Relaxed structures: I4/mmm Sr2ZnN2(001) on Fd-3m Ge(100)

5 cells of Sr2ZnN2(001) on 5 of Ge(100), with [210] along [01-3]; the film is strained by +4.2% and +4.2% in the plane and −1.4% along its normal. The learned potential PET-MAD placed the film on the substrate, for up to three pairs of terminations. DFT then relaxed up to 6 Å on each side of the interface, with the rest of the substrate held and the rest of the film rigid, and the same atoms of each slab alone.

The interface (80 Ge, 10 H, 40 N, 40 Sr and 20 Zn atoms), relaxed in r2SCAN+rVV10:
190
Lattice="4.0008 8.0016 0 -8.0016 4.0008 0 0 0 61.44" pbc="T T F"
H -2.807 2.016 6.904
H -1.188 2.007 6.909
H -6.807 6.016 6.904
H -5.189 6.008 6.909
H -2.807 6.016 6.904
H -1.188 6.008 6.909
H 1.194 6.016 6.904
H 2.812 6.008 6.909
H -2.807 10.017 6.904
H -1.188 10.009 6.909
Ge -3.996 2.009 7.848
Ge 0.005 2.009 7.848
Ge -3.996 6.01 7.848
Ge 0.005 6.01 7.848
Ge -3.996 10.011 7.848
Ge 0.003 0.008 9.226
Ge -3.997 4.009 9.226
Ge 0.003 4.009 9.226
Ge -3.997 8.01 9.226
Ge 0.003 8.01 9.226
Ge -5.998 4.005 10.635
Ge -1.997 4.005 10.635
Ge 2.004 4.005 10.635
Ge -1.997 8.006 10.635
Ge 2.004 8.006 10.635
Ge -1.999 2.005 12.056
Ge -6 6.005 12.056
Ge -1.999 6.005 12.056
Ge 2.001 6.005 12.056
Ge -2 10.006 12.056
Ge -4.001 2 13.472
Ge 0 2 13.472
Ge -4.001 6.001 13.472
Ge 0 6.001 13.472
Ge -4.001 10.002 13.472
Ge 0 0 14.887
Ge -4.001 4.001 14.887
Ge 0 4.001 14.887
Ge -4.001 8.002 14.887
Ge 0 8.002 14.887
Ge -6.001 4.001 16.301
Ge -2 4.001 16.301
Ge 2 4.001 16.301
Ge -2 8.002 16.301
Ge 2 8.002 16.301
Ge -2 2 17.716
Ge -6.001 6.001 17.716
Ge -2 6.001 17.716
Ge 2 6.001 17.716
Ge -2 10.002 17.716
Ge -4.001 2 19.13
Ge 0 2 19.13
Ge -4.001 6.001 19.13
Ge 0 6.001 19.13
Ge -4.001 10.002 19.13
Ge 0 0 20.545
Ge -4.001 4.001 20.545
Ge 0 4.001 20.545
Ge -4.001 8.002 20.545
Ge 0 8.002 20.545
Ge -6.001 4.001 21.959
Ge -2 4.001 21.959
Ge 2 4.001 21.959
Ge -2 8.002 21.959
Ge 2 8.002 21.959
Ge -2 2 23.374
Ge -6.001 6.001 23.374
Ge -2 6.001 23.374
Ge 2 6.001 23.374
Ge -2 10.002 23.374
Ge -4 2.013 24.847
Ge 0.005 2.094 24.76
Ge -3.983 5.917 24.786
Ge -0.027 6.069 24.792
Ge -3.996 9.885 24.771
Ge -3.998 11.992 25.981
Ge -0.022 4.099 26.238
Ge -3.972 7.864 26.238
Ge -3.921 3.99 26.337
Ge -0.077 8.031 26.302
Ge -6.072 4.117 27.53
Ge 2.061 7.905 27.492
Ge -5.998 7.993 27.605
Ge -1.96 4.276 27.894
Ge -2.037 7.835 27.866
Ge -1.112 2.018 28.336
Ge -2.943 10.046 28.422
Ge -6.717 6.007 28.929
Ge 2.634 5.993 28.946
Ge -2.744 6.134 29.846
Sr -2.322 3.145 31.348
Sr -4.05 11.885 31.332
Sr 0.747 5.912 31.431
N -1.874 6.343 31.445
Sr -1.602 9.135 31.417
Sr -5.346 6.692 31.584
N -5.457 3.807 31.822
N 1.14 8.636 31.792
N 0.189 3.407 31.915
N -4.317 9.299 31.854
Zn -2.088 6.171 33.321
Zn -5.314 3.755 33.616
Zn 1.125 8.578 33.6
Zn -4.421 9.312 33.65
Zn 0.205 3.075 33.678
N -2.119 6.139 35.137
N -5.27 3.721 35.437
N 1.081 8.525 35.418
Sr -0.1 0.156 35.55
N 0.296 2.879 35.469
Sr -2.534 3.324 35.541
Sr 0.74 5.754 35.541
Sr -1.693 8.965 35.542
N -4.542 9.324 35.458
Sr -4.931 6.534 35.557
Sr 0.294 2.938 37.863
Sr -5.307 3.739 37.863
Sr -2.107 6.139 37.863
Sr 1.094 8.54 37.863
Sr -4.507 9.34 37.863
N -0.105 0.136 38.038
N -2.506 3.337 38.038
N 0.695 5.737 38.038
N -4.906 6.537 38.038
N -1.705 8.938 38.038
Zn -0.105 0.137 39.863
Zn -2.505 3.338 39.863
Zn 0.695 5.738 39.863
Zn -4.906 6.538 39.863
Zn -1.705 8.939 39.863
N -0.104 0.138 41.687
N -2.505 3.338 41.687
N 0.696 5.739 41.687
N -4.905 6.539 41.687
N -1.704 8.94 41.687
Sr 0.295 2.939 41.862
Sr -5.306 3.739 41.862
Sr -2.105 6.139 41.862
Sr 1.095 8.54 41.862
Sr -4.506 9.34 41.862
Sr -0.106 0.138 44.163
Sr -2.506 3.339 44.163
Sr 0.694 5.739 44.163
Sr -4.907 6.539 44.163
Sr -1.706 8.94 44.163
N 0.295 2.937 44.339
N -5.306 3.737 44.339
N -2.106 6.137 44.339
N 1.095 8.538 44.339
N -4.506 9.338 44.339
Zn 0.295 2.938 46.163
Zn -5.306 3.738 46.163
Zn -2.105 6.138 46.163
Zn 1.095 8.539 46.163
Zn -4.506 9.339 46.163
N 0.296 2.938 47.988
N -5.305 3.739 47.988
N -2.105 6.139 47.988
N 1.096 8.54 47.988
N -4.505 9.34 47.988
Sr -0.105 0.138 48.163
Sr -2.505 3.339 48.163
Sr 0.695 5.739 48.163
Sr -4.906 6.54 48.163
Sr -1.705 8.94 48.163
Sr 0.293 2.938 50.455
Sr -5.308 3.738 50.455
Sr -2.107 6.139 50.455
Sr 1.094 8.539 50.455
Sr -4.508 9.339 50.455
N -0.103 0.135 50.625
N -2.503 3.335 50.625
N 0.697 5.736 50.625
N -4.904 6.536 50.625
N -1.703 8.937 50.625
Zn -0.1 0.138 52.447
Zn -2.5 3.338 52.447
Zn 0.701 5.739 52.447
Zn -4.901 6.539 52.447
Zn -1.7 8.94 52.447
N -0.098 0.14 54.268
N -2.499 3.34 54.268
N 0.702 5.741 54.268
N -4.899 6.541 54.268
N -1.699 8.941 54.268
Sr 0.304 2.941 54.504
Sr -5.297 3.741 54.504
Sr -2.096 6.141 54.504
Sr 1.104 8.542 54.504
Sr -4.497 9.342 54.504

The strained slab of I4/mmm Sr2ZnN2(001) alone (40 N, 40 Sr and 20 Zn atoms), relaxed in r2SCAN+rVV10:
100
Lattice="4.0008 8.0016 0 -8.0016 4.0008 0 0 0 36" pbc="T T F"
Sr -0.123 0.151 6.552
Sr -2.525 3.348 6.552
Sr 0.686 5.751 6.552
Sr -4.924 6.547 6.552
Sr -1.72 8.946 6.551
N 0.217 3.061 6.741
N -5.378 3.867 6.741
N -2.187 6.274 6.742
N 1.017 8.665 6.74
N -4.592 9.473 6.742
Zn 0.266 2.959 8.56
Zn -5.334 3.759 8.56
Zn -2.135 6.16 8.56
Zn 1.067 8.56 8.559
Zn -4.535 9.361 8.56
N 0.294 2.893 10.378
N -5.308 3.69 10.378
N -2.105 6.089 10.378
N 1.095 8.493 10.377
N -4.504 9.29 10.378
Sr -0.118 0.122 10.557
Sr -2.518 3.323 10.557
Sr 0.68 5.721 10.557
Sr -4.918 6.524 10.557
Sr -1.718 8.925 10.557
Sr 0.285 2.913 12.85
Sr -5.316 3.714 12.85
Sr -2.115 6.114 12.85
Sr 1.085 8.515 12.85
Sr -4.516 9.315 12.85
N -0.114 0.111 13.026
N -2.514 3.312 13.026
N 0.686 5.712 13.026
N -4.915 6.512 13.026
N -1.714 8.913 13.026
Zn -0.114 0.112 14.85
Zn -2.514 3.313 14.85
Zn 0.687 5.713 14.85
Zn -4.915 6.513 14.85
Zn -1.714 8.914 14.85
N -0.113 0.113 16.674
N -2.513 3.313 16.674
N 0.687 5.714 16.674
N -4.914 6.514 16.674
N -1.713 8.915 16.674
Sr 0.286 2.914 16.85
Sr -5.315 3.714 16.85
Sr -2.114 6.114 16.85
Sr 1.087 8.515 16.85
Sr -4.514 9.315 16.85
Sr -0.115 0.113 19.151
Sr -2.515 3.314 19.151
Sr 0.685 5.714 19.151
Sr -4.916 6.514 19.151
Sr -1.715 8.915 19.151
N 0.286 2.912 19.326
N -5.315 3.712 19.326
N -2.114 6.112 19.326
N 1.086 8.513 19.326
N -4.515 9.313 19.326
Zn 0.286 2.913 21.15
Zn -5.315 3.713 21.15
Zn -2.114 6.113 21.15
Zn 1.087 8.514 21.15
Zn -4.515 9.314 21.15
N 0.287 2.913 22.975
N -5.314 3.714 22.975
N -2.113 6.114 22.975
N 1.087 8.515 22.975
N -4.514 9.315 22.975
Sr -0.114 0.113 23.15
Sr -2.514 3.314 23.15
Sr 0.687 5.714 23.15
Sr -4.915 6.514 23.15
Sr -1.714 8.915 23.15
Sr 0.285 2.913 25.442
Sr -5.316 3.713 25.442
Sr -2.116 6.114 25.442
Sr 1.085 8.514 25.442
Sr -4.516 9.314 25.442
N -0.112 0.11 25.612
N -2.512 3.31 25.612
N 0.689 5.711 25.612
N -4.912 6.511 25.612
N -1.712 8.912 25.612
Zn -0.108 0.113 27.434
Zn -2.509 3.313 27.434
Zn 0.692 5.714 27.434
Zn -4.909 6.514 27.434
Zn -1.709 8.915 27.434
N -0.107 0.115 29.255
N -2.507 3.315 29.255
N 0.693 5.716 29.255
N -4.908 6.516 29.255
N -1.707 8.916 29.255
Sr 0.295 2.916 29.491
Sr -5.306 3.716 29.491
Sr -2.105 6.116 29.491
Sr 1.096 8.517 29.491
Sr -4.506 9.317 29.491
